Relaxed structures from a DFT study of Mo(CH2CHCH2)3(CH2CHCH) adsorbed on Mo(110)

They can include metastable forms and reference structures, such as a clean host or a free molecule. Learned potentials proposed many of the starting structures, and made any amorphous part.

A slab (C12H19Mo101), relaxed in rev-vdW-DF2 with the first 50 atoms held:
132
Lattice="13.6343 0 0 -4.5448 12.8545 0 0 0 25" pbc="T T F"
Mo 0 0 6
Mo 2.727 0 6
Mo 5.454 0 6
Mo 8.181 0 6
Mo 10.907 0 6
Mo -0.909 2.571 6
Mo 1.818 2.571 6
Mo 4.545 2.571 6
Mo 7.272 2.571 6
Mo 9.998 2.571 6
Mo -1.818 5.142 6
Mo 0.909 5.142 6
Mo 3.636 5.142 6
Mo 6.363 5.142 6
Mo 9.089 5.142 6
Mo -2.727 7.713 6
Mo 0 7.713 6
Mo 2.727 7.713 6
Mo 5.454 7.713 6
Mo 8.181 7.713 6
Mo -3.636 10.284 6
Mo -0.909 10.284 6
Mo 1.818 10.284 6
Mo 4.545 10.284 6
Mo 7.272 10.284 6
Mo 0.909 1.286 8.226
Mo 3.636 1.286 8.226
Mo 6.363 1.286 8.226
Mo 9.089 1.286 8.226
Mo 11.816 1.286 8.226
Mo 0 3.856 8.226
Mo 2.727 3.856 8.226
Mo 5.454 3.856 8.226
Mo 8.181 3.856 8.226
Mo 10.907 3.856 8.226
Mo -0.909 6.427 8.226
Mo 1.818 6.427 8.226
Mo 4.545 6.427 8.226
Mo 7.272 6.427 8.226
Mo 9.999 6.427 8.226
Mo -1.818 8.998 8.226
Mo 0.909 8.998 8.226
Mo 3.636 8.998 8.226
Mo 6.363 8.998 8.226
Mo 9.089 8.998 8.226
Mo -2.727 11.569 8.226
Mo 0 11.569 8.226
Mo 2.727 11.569 8.226
Mo 5.454 11.569 8.226
Mo 8.181 11.569 8.226
Mo 7.258 2.586 10.45
Mo 12.701 2.552 10.432
Mo 9.113 5.144 10.425
Mo 5.471 7.742 10.403
Mo 1.814 10.275 10.447
Mo 7.281 10.313 10.449
Mo 0.885 12.846 10.421
Mo 2.729 0.003 10.458
Mo 8.172 0.018 10.463
Mo 10.894 0.006 10.47
Mo 1.788 2.563 10.452
Mo 4.521 2.594 10.493
Mo 9.992 2.572 10.462
Mo -1.808 5.136 10.452
Mo 0.927 5.133 10.479
Mo 3.625 5.117 10.463
Mo 6.361 5.162 10.454
Mo -2.718 7.705 10.454
Mo 0.007 7.694 10.473
Mo 2.75 7.707 10.457
Mo 8.187 7.724 10.453
Mo -3.628 10.275 10.464
Mo -0.913 10.276 10.454
Mo 4.559 10.292 10.467
Mo 9.09 12.849 10.47
Mo 7.372 6.433 12.543
Mo 0.901 1.241 12.568
Mo 3.628 1.302 12.583
Mo 6.354 1.257 12.598
Mo 11.799 1.295 12.582
Mo 8.124 3.807 12.636
Mo 10.894 3.837 12.58
Mo 0.024 3.875 12.627
Mo -0.933 6.399 12.636
Mo 10.028 6.402 12.583
Mo -1.802 8.984 12.615
Mo 0.889 9 12.591
Mo 9.134 9.005 12.59
Mo 3.577 9.101 12.613
Mo 8.18 11.549 12.58
Mo -2.709 11.559 12.6
Mo -0.02 11.573 12.587
Mo 2.681 11.592 12.575
Mo 5.418 11.592 12.629
Mo 9.084 1.292 12.656
Mo 1.86 6.431 12.697
Mo 4.601 6.517 12.672
Mo 6.362 8.976 12.675
Mo 2.715 3.833 12.827
Mo 5.431 3.913 12.775
C 5.965 7.241 14.255
C 7.586 2.223 14.405
C 0.341 5.325 14.407
C 5.079 9.581 14.472
H 6.777 1.443 14.624
C 7.005 3.591 14.618
H 1.153 6.094 14.608
H 6.851 6.63 14.62
H 3.997 9.234 14.618
C 0.958 3.983 14.661
Mo 4.023 5.609 14.844
C 6.081 8.579 14.819
C 5.557 3.726 14.966
C 2.406 3.864 15.023
H 5.181 10.554 14.988
H 8.419 1.943 15.079
H 0.31 3.228 15.135
H 7.663 4.328 15.11
H -0.512 5.605 15.056
H 2.668 2.842 15.341
H 5.079 2.805 15.326
H 6.872 8.818 15.537
H 1.915 7.777 15.677
H 5.477 4.523 15.777
H 2.679 4.519 15.901
C 2.467 6.944 16.12
H 4.26 8.123 16.281
C 3.792 7.171 16.524
H 1.848 6.217 16.656
C 4.615 6.135 17.027
H 5.657 6.368 17.259
H 4.176 5.338 17.637

A slab (C12H19Mo101), relaxed in rev-vdW-DF2 with the first 50 atoms held:
132
Lattice="13.6343 0 0 -4.5448 12.8545 0 0 0 25" pbc="T T F"
Mo 0 0 6
Mo 2.727 0 6
Mo 5.454 0 6
Mo 8.181 0 6
Mo 10.907 0 6
Mo -0.909 2.571 6
Mo 1.818 2.571 6
Mo 4.545 2.571 6
Mo 7.272 2.571 6
Mo 9.998 2.571 6
Mo -1.818 5.142 6
Mo 0.909 5.142 6
Mo 3.636 5.142 6
Mo 6.363 5.142 6
Mo 9.089 5.142 6
Mo -2.727 7.713 6
Mo 0 7.713 6
Mo 2.727 7.713 6
Mo 5.454 7.713 6
Mo 8.181 7.713 6
Mo -3.636 10.284 6
Mo -0.909 10.284 6
Mo 1.818 10.284 6
Mo 4.545 10.284 6
Mo 7.272 10.284 6
Mo 0.909 1.286 8.226
Mo 3.636 1.286 8.226
Mo 6.363 1.286 8.226
Mo 9.089 1.286 8.226
Mo 11.816 1.286 8.226
Mo 0 3.856 8.226
Mo 2.727 3.856 8.226
Mo 5.454 3.856 8.226
Mo 8.181 3.856 8.226
Mo 10.907 3.856 8.226
Mo -0.909 6.427 8.226
Mo 1.818 6.427 8.226
Mo 4.545 6.427 8.226
Mo 7.272 6.427 8.226
Mo 9.999 6.427 8.226
Mo -1.818 8.998 8.226
Mo 0.909 8.998 8.226
Mo 3.636 8.998 8.226
Mo 6.363 8.998 8.226
Mo 9.089 8.998 8.226
Mo -2.727 11.569 8.226
Mo 0 11.569 8.226
Mo 2.727 11.569 8.226
Mo 5.454 11.569 8.226
Mo 8.181 11.569 8.226
Mo 1.817 2.598 10.439
Mo 10.021 2.602 10.397
Mo -1.824 5.156 10.45
Mo -1.843 12.838 10.438
Mo 9.07 12.834 10.426
Mo 3.628 12.85 10.442
Mo 4.574 2.549 10.471
Mo -0.904 2.567 10.455
Mo 7.266 2.574 10.464
Mo 3.639 5.118 10.471
Mo 0.902 5.155 10.457
Mo 6.346 5.159 10.452
Mo 9.079 5.155 10.453
Mo -2.717 7.72 10.461
Mo 0.001 7.723 10.459
Mo 2.741 7.699 10.469
Mo 5.459 7.715 10.45
Mo 8.189 7.713 10.459
Mo -0.901 10.287 10.454
Mo 1.788 10.282 10.451
Mo 4.534 10.288 10.459
Mo 7.266 10.287 10.475
Mo 9.993 10.268 10.457
Mo 0.9 12.848 10.497
Mo 6.362 12.849 10.453
Mo 9.192 1.318 12.528
Mo 3.549 1.253 12.586
Mo 11.794 1.31 12.582
Mo 2.611 3.838 12.604
Mo -0.089 3.928 12.585
Mo 8.156 3.883 12.557
Mo 10.898 3.892 12.582
Mo 1.779 6.421 12.586
Mo 7.254 6.385 12.645
Mo 9.998 6.431 12.604
Mo -0.928 6.466 12.623
Mo -1.798 9.007 12.604
Mo 0.908 9.032 12.582
Mo 3.635 8.962 12.57
Mo 6.35 9.014 12.578
Mo 9.094 8.981 12.584
Mo -2.682 11.542 12.58
Mo 2.817 11.561 12.648
Mo 8.178 11.611 12.607
Mo 0.814 1.302 12.671
Mo 4.58 6.394 12.704
Mo 5.492 11.475 12.675
Mo 6.524 1.256 12.823
Mo 5.437 3.791 12.766
Mo 0.042 11.629 12.763
C 2.352 1.976 14.301
C 8.142 0.499 14.369
H 9.124 1.131 14.47
C 3.941 11.914 14.524
C -3.586 12.691 14.46
C 5.806 6.377 14.626
H -2.703 11.978 14.595
Mo 4.754 1.526 14.659
H 2.309 3.033 14.703
C 4.905 5.223 14.711
H 5.059 11.792 14.716
C 1.226 1.23 14.835
H 6.886 6.109 14.797
H -0.407 11.169 14.901
C 5.398 3.851 15.005
H 9.175 12.265 14.984
C 7.062 1.209 15.102
H 3.887 5.436 15.071
H 5.547 7.265 15.214
H 3.45 11.342 15.328
C 0.155 12.049 15.3
H 0.538 1.71 15.539
H 7.423 2.175 15.482
H 6.401 3.852 15.452
H 1.173 11.784 15.595
H 4.683 3.358 15.732
H 6.708 0.582 15.93
H -1.708 12.773 16.124
C 3.921 0.003 16.187
C 4.421 1.042 16.983
H 5.444 1.043 17.367
H 3.708 1.639 17.553

A slab (C12H19Mo101), relaxed in rev-vdW-DF2 with the first 50 atoms held:
132
Lattice="13.6343 0 0 -4.5448 12.8545 0 0 0 25" pbc="T T F"
Mo 0 0 6
Mo 2.727 0 6
Mo 5.454 0 6
Mo 8.181 0 6
Mo 10.907 0 6
Mo -0.909 2.571 6
Mo 1.818 2.571 6
Mo 4.545 2.571 6
Mo 7.272 2.571 6
Mo 9.998 2.571 6
Mo -1.818 5.142 6
Mo 0.909 5.142 6
Mo 3.636 5.142 6
Mo 6.363 5.142 6
Mo 9.089 5.142 6
Mo -2.727 7.713 6
Mo 0 7.713 6
Mo 2.727 7.713 6
Mo 5.454 7.713 6
Mo 8.181 7.713 6
Mo -3.636 10.284 6
Mo -0.909 10.284 6
Mo 1.818 10.284 6
Mo 4.545 10.284 6
Mo 7.272 10.284 6
Mo 0.909 1.286 8.226
Mo 3.636 1.286 8.226
Mo 6.363 1.286 8.226
Mo 9.089 1.286 8.226
Mo 11.816 1.286 8.226
Mo 0 3.856 8.226
Mo 2.727 3.856 8.226
Mo 5.454 3.856 8.226
Mo 8.181 3.856 8.226
Mo 10.907 3.856 8.226
Mo -0.909 6.427 8.226
Mo 1.818 6.427 8.226
Mo 4.545 6.427 8.226
Mo 7.272 6.427 8.226
Mo 9.999 6.427 8.226
Mo -1.818 8.998 8.226
Mo 0.909 8.998 8.226
Mo 3.636 8.998 8.226
Mo 6.363 8.998 8.226
Mo 9.089 8.998 8.226
Mo -2.727 11.569 8.226
Mo 0 11.569 8.226
Mo 2.727 11.569 8.226
Mo 5.454 11.569 8.226
Mo 8.181 11.569 8.226
Mo 5.473 0.01 10.441
Mo 4.558 2.564 10.446
Mo 10.021 2.591 10.425
Mo -1.799 5.182 10.426
Mo 6.371 5.156 10.431
Mo 0.011 7.705 10.446
Mo 5.45 7.717 10.448
Mo 8.186 7.713 10.44
Mo -0.914 10.272 10.448
Mo -1.823 12.832 10.433
Mo 10.894 0.034 10.482
Mo -0.905 2.59 10.468
Mo 1.826 2.57 10.453
Mo 7.301 2.561 10.482
Mo 0.92 5.136 10.466
Mo 3.639 5.141 10.461
Mo 9.104 5.141 10.464
Mo -2.728 7.717 10.46
Mo 2.718 7.708 10.454
Mo 1.8 10.286 10.454
Mo 4.52 10.295 10.474
Mo 7.257 10.302 10.476
Mo 9.99 10.297 10.452
Mo 3.632 12.839 10.492
Mo 9.091 12.842 10.462
Mo 8.156 3.928 12.55
Mo -1.852 8.983 12.549
Mo 0.911 1.292 12.586
Mo 3.605 1.295 12.585
Mo 11.901 1.295 12.6
Mo 5.41 3.807 12.636
Mo 0.048 3.865 12.59
Mo 2.748 3.872 12.645
Mo 10.909 3.891 12.619
Mo -0.904 6.415 12.574
Mo 1.847 6.431 12.608
Mo 4.548 6.408 12.582
Mo 7.258 6.423 12.587
Mo 9.996 6.431 12.6
Mo 6.415 8.925 12.585
Mo 0.941 8.957 12.614
Mo 3.667 9.013 12.607
Mo 9.068 8.99 12.597
Mo -0.083 11.546 12.606
Mo -2.752 11.574 12.622
Mo 2.602 11.512 12.686
Mo 8.169 11.503 12.663
Mo 6.353 1.309 12.777
Mo 9.132 1.333 12.777
Mo 5.436 11.566 12.8
C 10.599 2.414 14.116
C 4.091 2.816 14.409
C 5.246 9.851 14.381
C 0.921 10.58 14.445
H 3.607 1.8 14.614
H 11.511 1.865 14.551
C 5.58 2.688 14.613
H 0.91 9.442 14.598
Mo 8.206 0.1 14.667
H 6.112 9.174 14.679
C 6.853 11.715 14.673
H 4.321 9.368 14.781
C -0.402 11.158 14.772
H 7.632 10.934 14.874
C 5.468 11.238 14.905
C 6.145 1.373 15.024
C 9.454 2.246 15
C 2.188 11.166 15.029
H 8.776 3.109 15.099
H 3.57 3.501 15.105
H 6.084 3.562 15.061
H -1.153 10.421 15.09
H 7.099 12.649 15.182
H 5.378 0.68 15.384
H -0.413 12.043 15.418
H 2.814 10.367 15.452
H 6.918 1.502 15.821
H 4.945 11.543 15.849
H 1.9 11.831 15.867
C 9.417 1.287 16.091
H 10.37 0.818 16.363
H 8.838 1.587 16.974
